Relaxed surfaces of YAu (Cmcm)

Miller indices refer to the conventional cell with roughly a = 3.7 Å, b = 10.9 Å, c = 4.6 Å. A slab's termination, or an adsorbate's site, needn't be the most stable one. Unless it was free, the lattice is the bulk crystal's, which may come from another functional.

A (010) slab (4 Au and 4 Y atoms), relaxed in r2SCAN+rVV10:
8
Lattice="3.716 0 0 0 4.6197 0 0 0 23.7934" pbc="T T F"
Y 0 1.155 7.717
Au 1.858 3.465 8.221
Au 1.858 1.155 10.113
Y 0 3.465 10.673
Y 1.858 1.155 13.12
Au 0 3.465 13.68
Au 0 1.155 15.572
Y 1.858 3.465 16.077

A (010) slab with Au2 beyond the crystal's formula (10 Au and 8 Y atoms), relaxed in r2SCAN+rVV10:
18
Lattice="5.9287 0 0 1.2706 5.791 0 0 0 28.1345" pbc="T T F"
Au 2.702 2.173 8.025
Au 0.874 0.703 9.646
Au 4.534 3.647 9.646
Y 3.891 0.703 10.152
Y 1.52 3.65 10.152
Y 0.909 0.731 12.565
Y 4.493 3.614 12.559
Au 3.877 0.71 13.095
Au 1.524 3.635 13.095
Au 5.675 2.156 15.039
Au 3.322 5.081 15.039
Y 2.706 2.177 15.575
Y 6.291 5.06 15.569
Y 5.679 2.141 17.982
Y 3.309 5.088 17.982
Au 2.665 2.144 18.488
Au 6.325 5.088 18.488
Au 4.498 3.618 20.11

A (010) slab with Au4 beyond the crystal's formula (10 Au and 6 Y atoms), relaxed in r2SCAN+rVV10:
16
Lattice="4.6197 0 0 0 7.4319 0 0 0 24.3207" pbc="T T F"
Au 1.155 3.885 7.859
Au 1.155 7.262 7.859
Y 3.465 1.858 8.202
Au 3.465 5.574 8.601
Y 1.155 0.013 10.635
Y 1.155 3.703 10.635
Au 3.465 1.858 11.137
Au 3.465 5.574 11.348
Au 1.155 5.574 12.972
Au 1.155 1.858 13.184
Y 3.465 0.013 13.686
Y 3.465 3.703 13.686
Au 1.155 5.574 15.72
Y 1.155 1.858 16.119
Au 3.465 3.885 16.462
Au 3.465 7.262 16.462
